Relaxed point defects in BaGe2O5 (Cmce)

Each is one defect in a periodic cell, named by the atoms that it adds and removes. Nearby atoms may have rearranged, and its site needn't be the most stable one. Unless it was free, the lattice is the bulk crystal's, which may come from another functional.

One interstitial Ni atom (Ba12Ge24NiO60, charge +2), loosely relaxed in r2SCAN:
97
Lattice="-8.319 -4.937 0 8.319 -4.937 0 0 0 14.3577" pbc="T T T"
Ba 0.038 -8.229 0.894
Ba -2.808 -3.31 1.03
Ba 2.707 -3.314 1.038
O 4.028 -5.822 1.175
O -1.443 -5.714 1.196
O -2.768 -8.205 1.259
O -1.354 -0.932 1.298
O -4.196 -5.91 1.397
O 1.376 -5.885 1.394
O 1.268 -0.811 1.401
O 2.726 -8.222 1.462
O -0.005 -3.249 1.47
Ge 5.473 -5.006 1.787
Ge -5.582 -4.963 2.079
Ge -0.016 -4.957 2.065
Ge -2.673 -6.503 2.403
Ge 2.786 -6.615 2.589
Ge -0.029 -1.664 2.592
O -0.911 -7.135 3.229
O -2.693 -4.912 3.313
O 2.833 -4.903 3.334
O -4.049 -2.433 3.401
O -0.179 -9.764 3.495
Ni -1.772 -8.646 3.63
O 5.447 -5.109 3.591
O 1.457 -2.313 3.557
O -1.278 -2.386 3.704
O -3.298 -7.522 3.763
O -5.443 -5.002 3.823
O 0.108 -4.87 3.807
O 1.634 -7.281 3.854
Ge 0.142 -6.518 4.643
Ge -2.799 -1.769 4.557
Ge 2.606 -1.601 4.765
Ge -2.815 -5.037 5.051
Ge 2.761 -4.948 5.078
Ge 8.227 -4.914 5.285
O -1.384 -5.882 5.747
O -2.823 -3.331 5.683
O 2.781 -3.231 5.686
O -0.026 -8.132 5.797
O -4.245 -5.858 5.826
O 4.171 -5.846 5.751
O 6.788 -5.78 5.889
O 1.346 -5.701 5.924
O 1.338 -0.855 5.925
Ba -0.079 -3.33 6.117
Ba 2.781 -8.219 6.151
Ba 5.448 -3.274 6.364
Ba -0.024 -6.558 8.383
Ba 5.51 -6.568 8.392
O -1.457 -8.989 8.541
O 1.396 -9.002 8.509
O -4.231 -4.053 8.521
O -1.379 -4.063 8.499
O 4.149 -4.06 8.548
O 1.31 -4.045 8.523
Ba 2.727 -1.624 8.457
O -2.811 -6.621 8.63
O 2.744 -6.622 8.612
O -0.035 -1.683 8.609
Ge -2.802 -4.91 9.2
Ge 2.72 -4.925 9.216
Ge 8.291 -4.92 9.206
Ge -2.81 -8.194 9.82
Ge 2.741 -8.195 9.786
Ge -0.036 -3.258 9.783
O -5.582 -4.916 10.591
O -0.038 -4.914 10.586
O 5.505 -4.921 10.592
O 1.34 -7.452 10.737
O -1.433 -2.516 10.744
O -1.428 -7.446 10.781
O -4.203 -2.52 10.783
O 1.345 -2.52 10.782
O 4.116 -2.513 10.78
O -2.811 -4.913 10.94
O 8.283 -4.921 10.945
O 2.727 -4.92 10.957
Ge -0.029 -8.196 11.728
Ge -2.803 -3.259 11.747
Ge 2.734 -3.264 11.761
Ge -5.567 -4.925 12.333
Ge -0.032 -4.917 12.329
Ge 5.51 -4.923 12.332
O -0.025 -6.625 12.907
O -2.8 -1.686 12.924
O 2.735 -1.687 12.936
O -1.374 -9.006 13.005
O 1.324 -8.992 12.994
O -4.145 -4.07 13.029
O 1.392 -4.063 13.033
O 4.084 -4.058 13.015
O -1.456 -4.044 13
Ba -2.805 -6.568 13.116
Ba 2.744 -6.569 13.135
Ba -0.032 -1.635 13.144

One interstitial Ni atom (Ba12Ge24NiO60, charge +4, atomic moments summing to 1.8 μB), loosely relaxed in r2SCAN:
97
Lattice="-8.319 -4.937 0 8.319 -4.937 0 0 0 14.3577" pbc="T T T"
Ba 2.726 -3.228 0.676
Ba 0.101 -8.243 1.005
Ba -2.683 -3.338 0.987
O -1.062 -0.928 1.111
O -3.996 -5.87 1.303
O 1.523 -0.91 1.339
O -1.308 -5.888 1.389
O 1.602 -5.759 1.356
O 0.087 -3.317 1.431
O -5.416 -3.253 1.49
O 4.315 -5.664 1.79
O 5.546 -3.464 1.78
Ge -5.381 -4.975 2.059
Ge 0.124 -5.002 2.085
Ge 6.168 -5.298 2.408
Ge 0.183 -1.71 2.423
Ge -2.676 -6.564 2.584
Ge 2.74 -6.676 2.679
Ni 4.113 -4.093 2.849
O -1.769 -2.059 3.242
O 8.066 -4.971 3.286
O -2.885 -4.929 3.395
O 1.209 -7.297 3.469
O 4.008 -2.4 3.505
O 2.669 -4.919 3.574
O 1.218 -2.404 3.713
O -1.525 -7.318 3.76
O -5.673 -4.983 3.773
O -0.081 -4.925 3.815
O 3.928 -7.321 3.885
O 5.418 -4.853 4.008
Ge -0.069 -6.601 4.624
Ge 2.662 -1.666 4.649
Ge 5.396 -6.63 4.742
Ge 8.255 -4.967 5.084
Ge -2.802 -4.979 5.15
Ge 2.718 -4.976 5.367
O -0.033 -8.226 5.708
O -2.761 -3.274 5.746
O -4.24 -5.859 5.797
O 2.737 -3.236 5.8
O -1.443 -0.964 5.781
O 1.355 -0.849 5.832
O 1.29 -5.888 5.885
O -1.378 -5.779 5.897
O 4.161 -5.791 6.034
Ba -5.603 -3.364 6.135
Ba -0.037 -3.322 6.132
Ba -2.771 -8.2 6.213
Ba -5.552 -6.564 8.321
Ba -0.006 -6.561 8.329
Ba 5.538 -6.565 8.363
O -1.433 -8.994 8.507
O 1.426 -8.987 8.516
O -4.207 -4.059 8.499
O 1.341 -4.07 8.474
O -1.349 -4.044 8.51
O 4.203 -4.049 8.522
O -2.771 -6.617 8.598
O 2.766 -6.63 8.592
O -0.009 -1.682 8.583
Ge -0.001 -9.856 9.164
Ge -2.777 -4.916 9.167
Ge 2.768 -4.925 9.153
Ge 2.774 -8.184 9.746
Ge -0.005 -3.254 9.728
Ge -2.762 -8.185 9.754
O -5.535 -4.912 10.568
O 0.012 -4.92 10.552
O 5.571 -4.911 10.586
O 1.402 -2.517 10.694
O 4.188 -2.502 10.748
O 1.41 -7.45 10.772
O -1.374 -7.449 10.751
O -4.156 -2.519 10.752
O -1.369 -2.52 10.761
O 0.011 -9.84 10.92
O -2.766 -4.911 10.923
O 2.793 -4.92 10.907
Ge 0.01 -8.176 11.74
Ge -2.767 -3.245 11.737
Ge 2.785 -3.243 11.668
Ge -5.528 -4.9 12.318
Ge 0.002 -4.922 12.301
Ge 5.572 -4.911 12.34
O 0.022 -6.612 12.912
O 1.435 -4.048 12.936
O -2.77 -1.679 12.917
O 2.785 -1.679 12.861
O -1.327 -8.971 13.002
O 1.361 -8.992 13.002
O -4.101 -4.053 13.001
O -1.417 -4.063 12.991
O 4.13 -4.056 12.974
Ba 0.002 -1.612 13.045
Ba 2.791 -6.567 13.131
Ba -2.737 -6.548 13.119

One interstitial Ni atom (Ba12Ge24NiO60), relaxed in r2SCAN:
97
Lattice="-8.319 -4.937 0 8.319 -4.937 0 0 0 14.3577" pbc="T T T"
Ni 4.297 -4.932 0.045
Ba 0.021 -8.197 1.145
Ba -2.757 -3.317 1.133
O -1.288 -0.839 1.347
O -4.119 -5.752 1.377
O -1.407 -5.769 1.377
O 1.449 -5.777 1.364
Ba 2.703 -3.163 1.366
O 1.346 -0.828 1.376
O 2.749 -8.163 1.464
O -2.705 -8.055 1.508
O 4.196 -6.023 1.495
O -0.001 -3.218 1.468
Ge 5.597 -4.884 1.997
Ge -5.548 -4.905 2.073
Ge 0.021 -4.926 2.059
Ge -0.033 -1.623 2.636
Ge -2.765 -6.553 2.662
Ge 2.738 -6.619 2.659
O -0.024 -9.84 3.44
O 2.754 -4.935 3.436
O -2.789 -4.898 3.454
O -4.189 -7.293 3.623
O 1.331 -7.331 3.606
O -1.433 -2.378 3.583
O 1.346 -2.36 3.648
O -1.414 -7.298 3.678
O 4.077 -7.347 3.714
O 5.519 -4.92 3.748
O -5.574 -4.911 3.816
O -0.006 -4.914 3.805
Ge -5.564 -6.564 4.627
Ge -0.014 -6.571 4.622
Ge 5.516 -6.572 4.578
Ge -0.006 -9.851 5.184
Ge -2.778 -4.911 5.2
Ge 2.77 -4.92 5.181
O -0.003 -8.153 5.791
O 6.88 -5.781 5.845
O -2.773 -3.208 5.782
O 2.757 -3.216 5.771
O -6.901 -5.775 5.883
O -4.206 -5.779 5.881
O -1.348 -5.763 5.892
O 1.348 -5.788 5.869
O 4.207 -5.753 5.872
Ba -2.778 -8.216 6.031
Ba -0.012 -3.271 6.039
Ba 2.77 -8.209 6.051
Ba -5.547 -6.576 8.313
Ba -0.005 -6.573 8.321
Ba 5.545 -6.57 8.307
O -1.426 -8.994 8.503
O 1.426 -9.011 8.489
O -4.2 -4.065 8.494
O -1.344 -4.082 8.481
O 1.35 -4.057 8.503
O 4.205 -4.083 8.483
O -2.771 -6.637 8.587
O 2.767 -6.632 8.598
O -0.002 -1.695 8.58
Ge -0.004 -9.869 9.178
Ge -2.772 -4.934 9.173
Ge 2.777 -4.926 9.18
Ge 2.763 -8.225 9.744
Ge -2.793 -8.208 9.766
Ge -0.01 -3.275 9.752
O -5.566 -4.945 10.555
O -0.003 -4.935 10.566
O 5.532 -4.941 10.562
O 1.354 -7.49 10.722
O -1.413 -2.549 10.698
O 4.099 -2.52 10.677
O -1.429 -7.481 10.784
O -4.189 -2.561 10.758
O 1.339 -2.522 10.771
O -2.782 -4.954 10.919
O 2.764 -4.922 10.927
O 8.295 -4.949 10.923
Ge -0.021 -8.229 11.728
Ge -2.763 -3.299 11.711
Ge 2.744 -3.247 11.709
Ge -5.536 -4.959 12.297
Ge 5.627 -4.972 12.303
Ge 0.021 -4.928 12.31
O -0.001 -6.637 12.899
O 4.223 -3.925 12.88
O -2.724 -1.764 12.856
O 2.774 -1.709 12.908
O -1.288 -9.025 13.01
O 1.355 -9.033 12.987
Ba 2.703 -6.692 13.019
O -4.111 -4.106 12.996
O -1.406 -4.077 12.993
O 1.46 -4.084 13.004
Ba -2.754 -6.559 13.241
Ba 0.031 -1.656 13.245

One interstitial Ni atom (Ba12Ge24NiO60, charge +1, atomic moments summing to 1 μB), loosely relaxed in r2SCAN:
97
Lattice="-8.319 -4.937 0 8.319 -4.937 0 0 0 14.3577" pbc="T T T"
Ba 0.001 -8.211 0.96
Ba -2.812 -3.293 1.081
Ba 2.707 -3.316 1.107
O -1.5 -5.721 1.236
O -2.836 -8.161 1.337
O -4.193 -5.805 1.321
O 4.05 -5.819 1.251
O -1.362 -0.912 1.31
O 1.285 -0.847 1.344
O 2.716 -8.19 1.434
O 1.357 -5.854 1.378
O -0.025 -3.261 1.45
Ge 5.493 -4.976 1.878
Ge -5.607 -4.941 2.047
Ge -0.061 -4.968 2.058
Ge -2.816 -6.51 2.472
Ge 2.753 -6.633 2.607
Ge 0.009 -1.708 2.601
O -1.161 -7.093 3.327
O 2.774 -4.963 3.387
O -2.744 -4.913 3.371
O -4.153 -2.47 3.531
O 1.46 -2.396 3.545
O 0.019 -0.033 3.482
Ni -1.594 -8.819 3.616
O -3.998 -7.346 3.629
O -1.341 -2.411 3.633
O 1.461 -7.355 3.707
O 5.378 -5.111 3.679
O -5.512 -4.979 3.787
O 0.059 -4.884 3.803
Ge 0.095 -6.536 4.626
Ge -2.796 -1.781 4.575
Ge 2.836 -1.709 4.568
Ge -2.77 -4.998 5.113
Ge 2.801 -4.971 5.131
Ge 0.015 -0.047 5.272
O -2.77 -3.305 5.736
O 2.815 -3.267 5.718
O -0.012 -8.177 5.768
O -1.352 -5.879 5.796
O 4.202 -5.862 5.83
O -4.188 -5.833 5.846
O 1.364 -5.774 5.888
O -1.455 -0.893 5.873
O 1.446 -0.916 5.885
Ba -5.54 -3.33 6.058
Ba 0.01 -3.309 6.063
Ba 5.507 -3.303 6.292
Ba -0.004 -6.554 8.361
Ba 5.531 -6.567 8.358
Ba -5.573 -6.547 8.371
O -1.441 -8.98 8.535
O 1.409 -8.988 8.504
O -1.358 -4.055 8.498
O -4.216 -4.043 8.51
O 1.331 -4.041 8.518
O 4.177 -4.049 8.532
O -2.791 -6.612 8.62
O 2.759 -6.608 8.611
O -0.016 -1.672 8.61
Ge -0.011 -9.846 9.209
Ge -2.787 -4.901 9.196
Ge 2.748 -4.91 9.214
Ge -2.795 -8.179 9.809
Ge 2.755 -8.182 9.777
Ge -0.02 -3.247 9.781
O -5.574 -4.904 10.581
O -0.024 -4.904 10.586
O 5.52 -4.905 10.591
O 1.355 -7.442 10.743
O -1.419 -2.506 10.744
O -1.415 -7.435 10.781
O -4.189 -2.505 10.773
O 1.357 -2.508 10.776
O 4.13 -2.503 10.772
O -2.8 -4.902 10.938
O -0.027 -9.843 10.951
O 2.746 -4.904 10.956
Ge -0.018 -8.179 11.737
Ge -2.794 -3.243 11.743
Ge 2.745 -3.244 11.758
Ge -5.564 -4.904 12.324
Ge -0.023 -4.9 12.33
Ge 5.52 -4.903 12.333
O -0.019 -6.607 12.915
O -2.793 -1.669 12.92
O 2.745 -1.667 12.925
O -1.368 -8.983 13.017
O 1.329 -8.974 13.004
O -4.14 -4.045 13.017
O -1.449 -4.031 13.005
O 1.403 -4.047 13.03
O 4.095 -4.041 13.021
Ba 2.752 -6.55 13.168
Ba -2.806 -6.544 13.153
Ba -0.02 -1.621 13.178

One interstitial Ni atom (Ba12Ge24NiO60, charge +3, atomic moments summing to 0.9 μB), loosely relaxed in r2SCAN:
97
Lattice="-8.319 -4.937 0 8.319 -4.937 0 0 0 14.3577" pbc="T T T"
Ba 2.727 -3.227 0.641
Ba -2.681 -3.337 0.945
Ba 0.12 -8.243 0.961
O -1.066 -0.918 1.097
O -3.993 -5.869 1.291
O 1.607 -5.76 1.349
O 1.524 -0.917 1.34
O -1.304 -5.892 1.383
O 0.088 -3.32 1.431
O -5.41 -3.258 1.491
O 4.313 -5.653 1.794
O 5.537 -3.465 1.779
Ge -5.379 -4.982 2.054
Ge 0.127 -5.007 2.078
Ge 6.165 -5.292 2.401
Ge 0.171 -1.712 2.425
Ge -2.677 -6.565 2.575
Ge 2.741 -6.68 2.675
Ni 4.109 -4.089 2.842
O -1.77 -2.058 3.215
O 8.066 -4.96 3.273
O -2.886 -4.928 3.384
O 1.208 -7.298 3.463
O 3.999 -2.391 3.493
O 2.663 -4.922 3.572
O 1.203 -2.399 3.722
O -1.529 -7.316 3.753
O -5.679 -4.982 3.767
O -0.079 -4.925 3.807
O 3.926 -7.327 3.886
O 5.416 -4.848 4.003
Ge -0.07 -6.601 4.619
Ge 2.657 -1.664 4.644
Ge 5.396 -6.627 4.728
Ge -2.803 -4.981 5.139
Ge 8.252 -4.964 5.071
Ge 2.719 -4.975 5.365
O -0.033 -8.225 5.698
O -2.759 -3.275 5.729
O -4.24 -5.857 5.79
O 2.735 -3.233 5.793
O -1.443 -0.964 5.767
O 1.353 -0.84 5.826
O 1.289 -5.885 5.885
O -1.377 -5.776 5.885
O 4.164 -5.792 6.026
Ba -2.766 -8.2 6.218
Ba -5.602 -3.364 6.156
Ba -0.049 -3.31 6.155
Ba -5.555 -6.554 8.362
Ba -0.018 -6.562 8.373
Ba 5.532 -6.562 8.402
O -1.437 -8.992 8.49
O 1.413 -8.984 8.5
O -4.209 -4.055 8.481
O 1.338 -4.065 8.456
O -1.362 -4.04 8.495
O 4.188 -4.045 8.502
O -2.778 -6.616 8.586
O 2.757 -6.628 8.582
O -0.016 -1.679 8.574
Ge -0.009 -9.853 9.168
Ge -2.785 -4.914 9.169
Ge 2.76 -4.922 9.153
Ge -0.014 -3.259 9.732
Ge -2.769 -8.192 9.758
Ge 2.767 -8.192 9.751
O 0.006 -4.914 10.536
O -5.541 -4.909 10.553
O 5.557 -4.907 10.568
O -1.383 -7.442 10.738
O -4.16 -2.512 10.736
O 1.395 -2.508 10.677
O 4.176 -2.494 10.731
O 1.403 -7.442 10.759
O -1.374 -2.51 10.752
O 0.002 -9.836 10.91
O -2.768 -4.906 10.913
O 2.78 -4.912 10.894
Ge 2.776 -3.245 11.642
Ge 0.003 -8.182 11.71
Ge -2.773 -3.251 11.708
Ge -5.534 -4.898 12.29
Ge -0.005 -4.919 12.273
Ge 5.568 -4.91 12.307
O 2.778 -1.676 12.847
O 0.012 -6.609 12.897
O 1.423 -4.044 12.927
O -2.775 -1.677 12.903
O -1.338 -8.967 12.994
O 1.36 -8.989 12.993
Ba 2.78 -6.562 13.046
Ba -2.75 -6.543 13.046
O -1.418 -4.06 12.984
O 4.13 -4.053 12.96
O -4.112 -4.048 12.993
Ba 0.006 -1.61 12.992
